Relaxed structures from a DFT study of the Σ51 (551)[1-10] symmetric tilt grain boundary in fluorite NiSi2

They can include metastable forms and reference structures, such as a clean host or a free molecule. Learned potentials proposed many of the starting structures, and made any amorphous part.

One form of the boundary (32 Ni and 64 Si atoms), relaxed in r2SCAN:
96
Lattice="3.8085 0 0 -1.9043 13.5992 0 0 0 24.6387" pbc="T T T"
Si 0 6.889 0.134
Ni 1.904 5.519 0.386
Si 0 4.156 0.61
Si 0 1.533 0.958
Ni 1.904 0.232 1.152
Si 1.904 12.535 1.305
Si 1.904 9.941 1.615
Ni 0 8.598 1.726
Si 1.904 7.239 1.915
Si 1.904 4.377 2.462
Ni 0 3.038 2.691
Si 1.904 1.738 3.056
Si 0 12.857 3.339
Si 0 10.198 3.428
Ni 1.904 11.523 3.385
Si 0 7.41 3.693
Ni 1.904 6.123 3.899
Si 0 4.774 4.226
Si 0 2.102 4.998
Ni 1.904 0.695 5.265
Si 1.904 12.964 5.339
Si 1.904 7.796 5.38
Ni 0 9.04 5.377
Si 1.904 10.362 5.374
Si 0 4.768 6.567
Ni 1.904 6.135 6.863
Si 0 7.411 7.06
Si 0 10.268 7.293
Ni 1.904 11.602 7.32
Si 0 12.97 7.339
Si 1.904 1.819 7.68
Ni 0 3.11 8.147
Si 1.904 4.405 8.317
Si 1.904 7.289 8.826
Ni 0 8.657 8.996
Si 1.904 10.005 9.106
Si 1.904 12.574 9.423
Ni 1.904 0.246 9.609
Si 0 1.555 9.768
Si 0 4.226 10.167
Ni 1.904 5.611 10.396
Si 0 6.976 10.63
Si 0 9.694 11.044
Ni 1.904 11.008 11.196
Si 0 12.321 11.369
Si 1.904 1.306 11.683
Ni 0 2.62 11.868
Si 1.904 3.947 12.008
Si 1.904 6.71 12.454
Ni 0 8.08 12.705
Si 1.904 9.443 12.929
Si 1.904 12.066 13.277
Ni 0 13.367 13.471
Si 0 1.064 13.624
Si 0 3.658 13.934
Ni 1.904 5.001 14.046
Si 0 6.36 14.235
Si 0 9.223 14.782
Ni 1.904 10.561 15.011
Si 0 11.861 15.376
Si 1.904 0.742 15.658
Ni 0 2.077 15.704
Si 1.904 3.401 15.748
Si 1.904 6.189 16.013
Ni 0 7.477 16.218
Si 1.904 8.826 16.545
Si 1.904 11.498 17.317
Ni 0 12.904 17.584
Si 0 0.635 17.658
Si 0 3.237 17.694
Ni 1.904 4.559 17.697
Si 0 5.803 17.7
Si 1.904 8.831 18.886
Ni 0 7.464 19.182
Si 1.904 6.188 19.379
Ni 0 1.997 19.64
Si 1.904 3.331 19.612
Si 1.904 0.629 19.658
Si 0 11.78 19.999
Ni 1.904 10.489 20.467
Si 0 9.194 20.636
Si 0 6.31 21.146
Ni 1.904 4.942 21.315
Si 0 3.594 21.425
Si 0 1.025 21.742
Ni 0 13.353 21.929
Si 1.904 12.044 22.087
Si 1.904 9.373 22.486
Ni 0 7.989 22.715
Si 1.904 6.624 22.949
Si 1.904 3.905 23.364
Ni 0 2.591 23.515
Si 1.904 1.278 23.689
Si 0 12.293 24.002
Ni 1.904 10.979 24.188
Si 0 9.652 24.327

One form of the boundary (66 Ni and 132 Si atoms), relaxed in r2SCAN:
198
Lattice="7.6171 0 0 1.9043 13.5992 0 0 0 25.5708" pbc="T T T"
Si 2.91 10.848 0.145
Si 6.729 10.853 0.15
Si 2.912 8.24 0.522
Si 6.739 8.237 0.521
Ni 1.011 6.892 0.656
Ni 4.818 6.926 0.744
Si 2.923 5.591 0.912
Si 6.71 5.596 0.931
Si 2.912 2.945 1.254
Si 6.696 2.954 1.262
Ni 0.982 1.645 1.376
Ni 4.817 1.617 1.378
Si 2.898 0.309 1.469
Si 6.707 0.268 1.549
Si 4.826 11.146 1.996
Si 8.621 11.126 2.053
Ni 2.92 9.799 2.255
Ni 6.743 9.774 2.272
Si 8.69 8.389 2.477
Si 4.82 8.46 2.521
Si 1.005 5.772 2.726
Si 4.808 5.872 2.859
Ni 2.931 4.496 2.974
Ni 6.683 4.494 2.993
Si 0.994 3.208 3.122
Si 4.801 3.174 3.123
Si 0.937 0.583 3.424
Si 4.786 0.552 3.426
Ni 4.765 12.934 3.434
Ni 8.57 12.827 3.561
Si 2.901 11.591 3.804
Si 6.615 11.497 3.912
Si 6.937 8.677 4.34
Ni 8.55 7.086 4.502
Ni 4.851 7.369 4.597
Si 3.482 9.32 4.627
Si 2.928 6.041 4.898
Si 6.644 5.974 4.929
Si 2.866 3.5 5.141
Si 2.848 0.822 5.181
Si 6.663 0.825 5.191
Ni 0.942 2.183 5.174
Ni 4.764 2.165 5.176
Si 6.651 3.493 5.155
Ni 4.647 11.324 5.259
Si 1.411 8.942 5.73
Si 5.559 9.433 6.057
Si 6.545 11.727 6.622
Si 2.857 11.687 6.686
Si 0.973 6.31 6.771
Si 4.735 6.344 6.841
Ni 8.511 12.979 6.917
Si 0.887 0.724 6.999
Si 4.734 0.74 7.001
Ni 4.712 13.102 7.002
Si 0.93 3.525 7.098
Si 4.742 3.513 7.096
Ni 2.85 4.878 7.107
Ni 6.635 4.892 7.117
Si 8.54 8.796 8.015
Si 4.616 8.625 8.054
Ni 6.569 10.048 8.253
Ni 2.845 10.094 8.403
Si 8.514 11.339 8.465
Si 4.701 11.43 8.539
Si 6.614 0.611 8.825
Si 2.81 0.663 8.883
Ni 0.889 2.009 8.934
Ni 4.727 2.02 8.929
Si 2.811 3.371 9.004
Si 6.622 3.383 9.01
Si 2.789 5.866 9.335
Si 6.607 5.868 9.341
Ni 8.499 7.179 9.682
Ni 4.694 7.128 9.795
Si 2.787 8.435 9.92
Si 6.575 8.445 9.871
Si 2.817 11.233 10.347
Si 6.598 11.199 10.282
Ni 4.717 12.621 10.548
Ni 8.505 12.577 10.501
Si 0.89 0.36 10.644
Si 4.718 0.373 10.64
Si 0.891 2.998 11.023
Si 4.715 3.014 11.005
Ni 2.794 4.295 11.205
Ni 6.62 4.307 11.208
Si 0.899 5.627 11.346
Si 4.703 5.592 11.432
Si 8.507 8.25 11.722
Si 4.708 8.231 11.789
Ni 2.805 9.569 11.991
Ni 6.603 9.587 11.965
Si 4.7 10.917 12.139
Si 8.519 10.9 12.125
Si 6.612 0.049 12.547
Si 2.804 0.073 12.565
Ni 0.886 1.4 12.725
Ni 4.708 1.42 12.695
Si 2.792 2.746 12.935
Si 6.612 2.751 12.931
Si 2.782 5.362 13.306
Si 6.609 5.359 13.308
Ni 8.51 6.707 13.441
Ni 4.703 6.673 13.53
Si 2.812 8.003 13.716
Si 6.598 8.008 13.697
Si 2.825 10.646 14.047
Si 6.61 10.655 14.04
Ni 4.704 11.982 14.164
Ni 8.539 11.955 14.161
Si 2.814 13.331 14.335
Si 6.624 13.29 14.255
Si 0.901 2.474 14.838
Si 4.696 2.453 14.781
Ni 6.601 3.8 15.04
Ni 2.778 3.825 15.058
Si 4.701 5.139 15.306
Si 0.832 5.21 15.262
Si 8.516 7.828 15.512
Si 4.714 7.727 15.644
Ni 2.838 9.105 15.778
Ni 6.59 9.103 15.76
Si 4.721 10.425 15.908
Si 8.527 10.391 15.907
Ni 4.757 0.665 16.219
Si 4.736 13.048 16.212
Si 8.584 13.016 16.209
Ni 0.951 0.772 16.346
Si 6.62 2.009 16.589
Si 2.906 2.102 16.697
Si 2.584 4.922 17.125
Ni 0.972 6.513 17.287
Si 6.04 4.28 17.413
Ni 4.671 6.23 17.383
Si 2.877 7.626 17.715
Si 6.594 7.559 17.683
Si 2.87 10.106 17.94
Si 6.656 10.099 17.927
Ni 4.874 2.275 18.044
Ni 4.757 11.435 17.961
Ni 8.579 11.416 17.959
Si 2.858 12.775 17.976
Si 6.673 12.778 17.966
Si 8.11 4.657 18.515
Si 3.962 4.166 18.842
Si 2.977 1.873 19.407
Si 6.665 1.913 19.471
Si 4.786 7.256 19.626
Si 8.548 7.29 19.556
Ni 1.01 0.62 19.702
Ni 4.809 0.497 19.787
Si 4.787 12.859 19.786
Si 8.635 12.875 19.785
Ni 2.886 8.708 19.902
Ni 6.672 8.721 19.892
Si 4.779 10.086 19.882
Si 8.592 10.075 19.883
Si 0.981 4.803 20.801
Si 4.905 4.974 20.839
Ni 2.952 3.551 21.039
Ni 6.677 3.505 21.188
Si 4.821 2.17 21.325
Si 1.008 2.261 21.25
Si 2.908 12.988 21.611
Ni 4.795 11.579 21.714
Ni 8.632 11.59 21.72
Si 6.711 12.936 21.668
Si 2.9 10.216 21.795
Si 6.71 10.228 21.789
Si 2.915 7.731 22.127
Si 6.732 7.733 22.12
Ni 1.022 6.421 22.467
Ni 4.828 6.471 22.58
Si 2.946 5.154 22.656
Si 6.735 5.165 22.706
Si 2.923 2.4 23.067
Si 6.705 2.366 23.132
Ni 1.016 1.022 23.287
Ni 4.805 0.979 23.334
Si 4.803 13.226 23.425
Si 8.632 13.239 23.429
Si 4.806 10.585 23.79
Si 8.631 10.601 23.808
Ni 2.902 9.292 23.994
Ni 6.727 9.305 23.991
Si 8.622 7.972 24.131
Si 4.819 8.007 24.217
Si 1.015 5.349 24.507
Si 4.813 5.368 24.575
Ni 2.918 4.012 24.75
Ni 6.716 4.03 24.776
Si 1.002 2.699 24.91
Si 4.821 2.682 24.924
Si 6.718 13.527 25.35
Si 2.91 13.55 25.333
Ni 4.813 12.179 25.48
Ni 8.635 12.199 25.51

One form of the boundary (62 Ni and 124 Si atoms), relaxed in r2SCAN:
186
Lattice="7.6171 0 0 1.9043 13.5992 0 0 0 23.9444" pbc="T T T"
Si 2.947 10.937 0.088
Si 6.753 10.923 0.104
Ni 4.832 9.602 0.243
Ni 8.65 9.599 0.257
Si 2.931 8.28 0.404
Si 6.73 8.288 0.398
Ni 0.998 4.409 0.719
Ni 4.816 4.388 0.729
Si 2.919 5.713 0.673
Si 6.703 5.714 0.659
Si 2.906 3.086 0.865
Si 6.719 3.071 0.886
Si 2.948 0.317 1.371
Si 6.743 0.312 1.371
Ni 6.768 12.523 1.734
Ni 2.941 12.564 1.689
Si 8.722 11.129 2.017
Si 4.872 11.163 1.995
Ni 6.696 7.208 2.446
Si 8.621 8.554 2.432
Ni 2.923 7.218 2.469
Si 0.995 5.921 2.552
Si 4.804 5.903 2.552
Si 4.814 8.708 2.689
Ni 6.68 2.034 2.845
Ni 2.873 2.071 2.814
Si 0.966 3.318 2.767
Si 4.783 3.314 2.775
Si 0.958 0.714 3.278
Si 4.764 0.691 3.285
Si 3.756 12.112 3.927
Si 7.474 11.933 3.975
Ni 8.605 9.887 4.29
Si 2.947 8.681 4.526
Si 6.639 8.694 4.466
Ni 6.637 0.362 4.64
Ni 2.833 0.504 4.638
Si 2.851 3.467 4.598
Si 6.662 3.469 4.598
Ni 0.946 4.814 4.58
Ni 4.762 4.805 4.591
Si 2.855 6.129 4.577
Si 6.661 6.141 4.564
Si 1.873 11.939 5.315
Si 5.679 12.168 5.415
Si 0.921 0.739 5.976
Si 4.717 0.783 5.991
Ni 2.818 2.148 6.418
Ni 6.629 2.099 6.386
Si 0.909 3.378 6.428
Si 4.732 3.385 6.433
Si 8.536 8.78 6.531
Si 0.901 6.042 6.56
Si 4.724 6.02 6.575
Ni 2.817 7.336 6.631
Ni 6.606 7.38 6.598
Si 4.696 8.806 6.583
Si 4.633 11.319 7.33
Si 8.461 11.454 7.4
Ni 2.804 12.715 7.639
Ni 6.568 12.738 7.649
Si 2.772 0.479 7.942
Si 6.597 0.45 7.931
Si 2.798 3.216 8.342
Si 6.615 3.19 8.319
Ni 0.886 4.544 8.424
Ni 4.72 4.528 8.437
Si 6.607 5.871 8.443
Si 2.808 5.845 8.451
Si 2.779 8.411 8.712
Si 6.588 8.416 8.715
Ni 8.48 9.748 8.92
Ni 4.672 9.718 8.988
Si 2.766 11.065 9.194
Si 6.546 11.069 9.188
Si 0.894 0.246 9.679
Si 4.682 0.258 9.679
Ni 2.786 1.614 10.016
Ni 6.603 1.587 9.993
Si 0.88 2.939 10.163
Si 4.7 2.927 10.162
Si 0.888 5.552 10.494
Si 4.706 5.559 10.494
Ni 2.792 6.853 10.545
Ni 6.612 6.866 10.553
Si 8.511 8.17 10.621
Si 4.697 8.15 10.663
Si 4.686 10.833 11.035
Si 8.492 10.832 11.021
Ni 2.78 12.18 11.246
Ni 6.579 12.191 11.246
Si 8.492 13.537 11.587
Si 4.675 13.559 11.606
Si 2.769 2.676 12.076
Si 6.574 2.662 12.06
Ni 0.871 4 12.229
Ni 4.689 3.997 12.215
Si 2.791 5.311 12.371
Si 6.59 5.319 12.376
Si 2.818 7.885 12.631
Si 6.602 7.886 12.645
Ni 4.706 9.211 12.701
Ni 8.523 9.191 12.691
Si 6.616 10.514 12.837
Si 2.802 10.529 12.858
Si 2.779 13.287 13.343
Si 6.573 13.283 13.343
Ni 6.58 1.035 13.661
Ni 2.753 1.076 13.707
Si 4.649 2.437 13.967
Si 0.8 2.47 13.989
Si 0.9 5.045 14.404
Ni 2.826 6.391 14.418
Ni 6.598 6.381 14.442
Si 4.717 7.696 14.525
Si 8.526 7.678 14.525
Si 4.707 4.891 14.661
Si 4.738 10.285 14.747
Si 8.556 10.282 14.739
Ni 6.648 11.529 14.786
Ni 2.842 11.565 14.817
Si 4.757 12.909 15.257
Si 8.563 12.886 15.251
Si 5.766 1.487 15.9
Si 2.048 1.667 15.948
Ni 0.916 3.712 16.262
Si 2.883 4.906 16.438
Si 6.574 4.918 16.498
Si 2.861 7.459 16.536
Si 6.666 7.47 16.549
Ni 4.76 8.794 16.563
Ni 8.576 8.785 16.552
Si 2.859 10.13 16.57
Si 6.67 10.133 16.57
Ni 6.688 13.095 16.611
Ni 2.884 13.237 16.612
Si 7.648 1.661 17.287
Si 3.842 1.432 17.388
Si 8.6 12.86 17.948
Si 4.805 12.816 17.963
Si 4.789 10.214 18.405
Si 8.612 10.221 18.401
Ni 2.893 11.5 18.358
Ni 6.703 11.451 18.39
Si 0.985 4.819 18.503
Si 4.797 7.579 18.547
Si 8.62 7.557 18.533
Si 4.826 4.793 18.555
Ni 2.915 6.22 18.57
Ni 6.704 6.263 18.603
Si 4.888 2.28 19.302
Si 1.061 2.146 19.372
Ni 2.954 0.862 19.621
Ni 6.717 0.884 19.611
Si 2.924 13.149 19.903
Si 6.75 13.12 19.914
Si 2.906 10.41 20.292
Si 6.723 10.383 20.314
Si 2.914 7.729 20.415
Si 6.713 7.754 20.423
Ni 4.801 9.072 20.409
Ni 8.635 9.056 20.396
Si 2.933 5.183 20.687
Si 6.742 5.188 20.685
Ni 1.041 3.851 20.892
Ni 4.849 3.882 20.961
Si 2.975 2.53 21.161
Si 6.755 2.534 21.166
Si 4.84 13.342 21.651
Si 8.627 13.353 21.651
Ni 2.918 12.012 21.965
Ni 6.736 11.986 21.988
Si 4.821 10.673 22.134
Si 8.641 10.661 22.135
Ni 2.909 6.733 22.526
Ni 6.73 6.746 22.518
Si 4.815 8.04 22.466
Si 8.633 8.047 22.466
Si 1.01 5.43 22.594
Si 4.824 5.449 22.635
Si 1.03 2.767 22.993
Si 4.836 2.766 23.007
Ni 2.942 1.408 23.218
Ni 6.741 1.42 23.218
Si 4.846 0.04 23.578
Si 1.029 0.062 23.559

One form of the boundary (32 Ni and 64 Si atoms), relaxed in r2SCAN:
96
Lattice="3.8085 0 0 -1.9043 13.5992 0 0 0 24.8494" pbc="T T T"
Si -0.952 13.552 0.238
Ni 0.952 12.206 0.454
Si -0.952 10.865 0.653
Si -0.952 8.271 0.983
Ni 0.952 6.962 1.174
Si 2.856 5.654 1.37
Si 2.856 3.009 1.705
Ni 0.952 1.65 1.823
Si 2.856 0.294 2.021
Si 0.952 11.108 2.56
Ni -0.952 9.804 2.697
Si 0.952 8.472 3.17
Si 0.952 5.959 3.334
Ni 2.856 4.612 3.431
Si 0.952 3.292 3.493
Si 0.952 0.504 3.821
Ni 0.952 12.834 4.037
Si -0.952 11.428 4.357
Ni -0.952 8.29 4.65
Si 2.856 6.146 5.303
Si 2.856 0.958 5.477
Ni 0.952 2.192 5.476
Si 2.856 3.516 5.459
Si 0.952 7.924 5.843
Si -0.952 11.59 6.719
Ni 0.952 12.969 7.015
Si 0.952 0.621 7.189
Si 0.952 3.487 7.364
Ni 2.856 4.834 7.374
Si 0.952 6.144 7.585
Si 0.952 8.821 8.094
Ni -0.952 10.085 8.453
Si 0.952 11.356 8.561
Si 2.856 0.546 8.966
Ni 0.952 1.915 9.112
Si 2.856 3.259 9.207
Si 2.856 5.836 9.515
Ni 0.952 7.118 9.775
Si -0.952 8.442 9.984
Si -0.952 11.19 10.424
Ni 0.952 12.559 10.626
Si 0.952 0.3 10.814
Si 0.952 2.963 11.174
Ni 2.856 4.278 11.294
Si 0.952 5.585 11.53
Si 0.952 8.193 11.864
Ni -0.952 9.525 12.07
Si 0.952 10.869 12.22
Si 2.856 0.047 12.663
Ni 0.952 1.393 12.879
Si 2.856 2.734 13.078
Si 2.856 5.328 13.408
Ni 0.952 6.638 13.599
Si -0.952 7.945 13.795
Si -0.952 10.59 14.13
Ni 0.952 11.949 14.248
Si -0.952 13.305 14.446
Si 0.952 2.491 14.985
Ni 2.856 3.796 15.121
Si 0.952 5.127 15.594
Si 0.952 7.641 15.759
Ni -0.952 8.987 15.855
Si 0.952 10.308 15.918
Si 0.952 13.095 16.245
Ni 0.952 0.765 16.462
Si 2.856 2.171 16.781
Ni 2.856 5.31 17.074
Si -0.952 7.453 17.728
Si -0.952 10.083 17.884
Ni 0.952 11.407 17.901
Si -0.952 12.641 17.902
Si 0.952 5.675 18.268
Si 2.856 2.009 19.144
Ni 0.952 0.63 19.44
Si 0.952 12.978 19.614
Ni -0.952 8.765 19.799
Si 0.952 10.112 19.789
Si 0.952 7.455 20.009
Si 0.952 4.778 20.519
Ni 2.856 3.514 20.878
Si 0.952 2.243 20.985
Si -0.952 13.053 21.391
Ni 0.952 11.684 21.537
Si -0.952 10.34 21.632
Si -0.952 7.763 21.94
Ni 0.952 6.481 22.2
Si 2.856 5.157 22.408
Si 2.856 2.409 22.848
Ni 0.952 1.04 23.051
Si 0.952 13.299 23.238
Si 0.952 10.636 23.599
Ni -0.952 9.321 23.719
Si 0.952 8.015 23.955
Si 0.952 5.407 24.289
Ni 2.856 4.074 24.495
Si 0.952 2.73 24.645

One form of the boundary (34 Ni and 68 Si atoms), relaxed in r2SCAN:
102
Lattice="3.8085 0 0 -1.9043 13.5992 0 0 0 26.1771" pbc="T T T"
Si 0 6.767 0.179
Ni 1.904 5.42 0.299
Si 0 4.078 0.506
Si 0 1.398 0.883
Ni 1.904 0.05 1.09
Si 1.904 12.331 1.37
Si 1.904 9.717 1.759
Ni 0 8.399 1.865
Si 1.904 7.067 1.952
Si 1.904 4.346 2.348
Ni 0 2.972 2.603
Si 1.904 1.603 2.819
Si 0 12.586 3.219
Ni 1.904 11.279 3.481
Si 0 9.966 3.629
Si 0 7.38 3.933
Ni 1.904 6.051 3.979
Si 0 4.654 4.202
Si 0 1.925 4.715
Ni 1.904 0.472 4.945
Si 1.904 12.807 5.329
Si 1.904 7.61 5.743
Ni 0 8.974 5.728
Si 1.904 10.321 5.698
Si 1.904 4.741 5.84
Si 1.904 2.421 6.16
Si 0 13.25 7.282
Si 0 4.899 7.461
Ni 1.904 6.245 7.601
Si 0 7.584 7.611
Ni 1.904 11.777 7.584
Si 0 10.402 7.654
Si 1.904 1.981 8.435
Ni 0 0.624 8.647
Ni 0 3.272 9.071
Si 1.904 4.57 9.242
Si 1.904 7.487 9.51
Ni 0 8.868 9.537
Si 1.904 10.236 9.577
Si 1.904 12.616 10.174
Ni 1.904 0.401 10.48
Si 0 1.736 10.738
Si 0 4.429 11.039
Ni 1.904 5.824 11.197
Si 0 7.2 11.291
Si 0 9.791 11.675
Ni 1.904 11.088 11.919
Si 0 12.426 12.092
Si 1.904 1.516 12.472
Ni 0 2.872 12.774
Si 1.904 4.19 12.894
Si 1.904 6.832 13.267
Ni 0 8.179 13.387
Si 1.904 9.521 13.595
Si 1.904 12.202 13.972
Ni 0 13.55 14.178
Si 0 1.268 14.459
Si 0 3.882 14.848
Ni 1.904 5.2 14.954
Si 0 6.533 15.04
Si 0 9.254 15.437
Ni 1.904 10.627 15.691
Si 0 11.996 15.907
Si 1.904 1.013 16.307
Ni 0 2.32 16.57
Si 1.904 3.633 16.717
Si 1.904 6.219 17.022
Ni 0 7.548 17.068
Si 1.904 8.945 17.29
Si 1.904 11.674 17.804
Ni 0 13.127 18.034
Si 0 0.793 18.417
Si 0 3.278 18.786
Ni 1.904 4.625 18.817
Si 0 5.989 18.832
Si 0 8.858 18.928
Si 0 11.178 19.248
Si 1.904 0.349 20.371
Si 1.904 8.701 20.55
Ni 0 1.822 20.673
Si 1.904 3.197 20.743
Si 1.904 6.015 20.7
Ni 0 7.354 20.69
Si 0 11.618 21.523
Ni 1.904 12.975 21.735
Ni 1.904 10.327 22.16
Si 0 9.029 22.331
Ni 1.904 4.732 22.626
Si 0 6.112 22.599
Si 0 3.363 22.665
Si 0 0.983 23.263
Ni 0 13.198 23.569
Si 1.904 11.863 23.827
Si 1.904 9.17 24.128
Ni 0 7.776 24.285
Si 1.904 6.399 24.379
Si 1.904 3.809 24.764
Ni 0 2.511 25.007
Si 1.904 1.174 25.181
Si 0 12.083 25.561
Ni 1.904 10.727 25.862
Si 0 9.409 25.983

The cleaved cell (32 Ni and 64 Si atoms), relaxed in r2SCAN:
96
Lattice="3.8085 0 0 -1.9043 13.5992 0 0 0 37.6387" pbc="T T F"
Si 0.001 4.985 6.935
Ni 1.905 6.309 7.146
Si 0.001 7.654 7.262
Si 0.001 10.128 7.603
Ni 1.905 11.5 7.841
Si 0.001 12.895 7.967
Si 1.905 1.783 8.297
Ni 0.001 3.192 8.494
Si 1.905 4.552 8.61
Si 1.905 7.308 9.115
Ni 0.001 8.61 9.449
Si 1.905 9.949 9.471
Si 1.905 12.585 9.815
Ni 1.905 0.286 10.155
Si 0.001 1.626 10.166
Si 0.001 4.264 10.531
Ni 1.905 5.621 10.748
Si 0.001 6.961 10.997
Si 0.001 9.697 11.422
Ni 1.905 11.017 11.565
Si 0.001 12.318 11.813
Si 1.905 1.353 12.157
Ni 0.001 2.676 12.264
Si 1.905 3.992 12.39
Si 1.905 6.725 12.806
Ni 0.001 8.078 13.091
Si 1.905 9.433 13.277
Si 1.905 12.088 13.644
Ni 0.001 13.382 13.897
Si 0.001 1.088 14.002
Si 0.001 3.711 14.319
Ni 1.905 5.049 14.431
Si 0.001 6.392 14.632
Si 0.001 9.223 15.152
Ni 1.905 10.56 15.341
Si 0.001 11.861 15.73
Si 1.905 0.766 16.037
Ni 0.001 2.103 16.067
Si 1.905 3.422 16.116
Si 1.905 6.221 16.405
Ni 0.001 7.507 16.632
Si 1.905 8.866 16.921
Si 1.905 11.505 17.623
Ni 0.001 12.905 17.917
Si 0.001 0.633 18.006
Si 0.001 3.243 18.062
Ni 1.905 4.564 18.073
Si 0.001 5.803 18.08
Si 1.905 8.803 19.263
Ni 0.001 7.454 19.565
Si 1.905 6.188 19.757
Si 1.905 0.597 20.009
Ni 0.001 1.975 19.994
Si 1.905 3.32 19.98
Si 0.001 11.748 20.379
Ni 1.905 10.464 20.825
Si 0.001 9.178 21.023
Si 0.001 6.303 21.53
Ni 1.905 4.947 21.687
Si 0.001 3.599 21.756
Si 0.001 0.996 22.094
Ni 0.001 13.313 22.297
Si 1.905 11.998 22.458
Si 1.905 9.327 22.841
Ni 0.001 7.97 23.109
Si 1.905 6.636 23.331
Si 1.905 3.922 23.728
Ni 0.001 2.605 23.82
Si 1.905 1.29 23.98
Si 0.001 12.211 24.341
Ni 1.905 10.879 24.54
Si 0.001 9.555 24.797
Si 0.001 6.887 25.191
Ni 1.905 5.564 25.382
Si 0.001 4.226 25.51
Si 0.001 1.531 25.869
Ni 1.905 0.222 26.052
Si 1.905 12.501 26.196
Si 1.905 9.789 26.617
Ni 0.001 8.454 26.879
Si 1.905 7.117 27.122
Ni 0.001 3.134 27.489
Si 1.905 4.479 27.481
Si 1.905 1.82 27.795
Ni 1.905 11.432 28.178
Si 0.001 12.767 28.156
Si 0.001 10.136 28.509
Si 0.001 7.387 29.02
Ni 1.905 6.03 29.16
Si 0.001 4.624 29.355
Si 0.001 2.123 29.667
Ni 1.905 0.735 29.768
Si 1.905 12.958 30.014
Si 1.905 10.486 30.363
Ni 0.001 9.143 30.481
Si 1.905 7.83 30.703
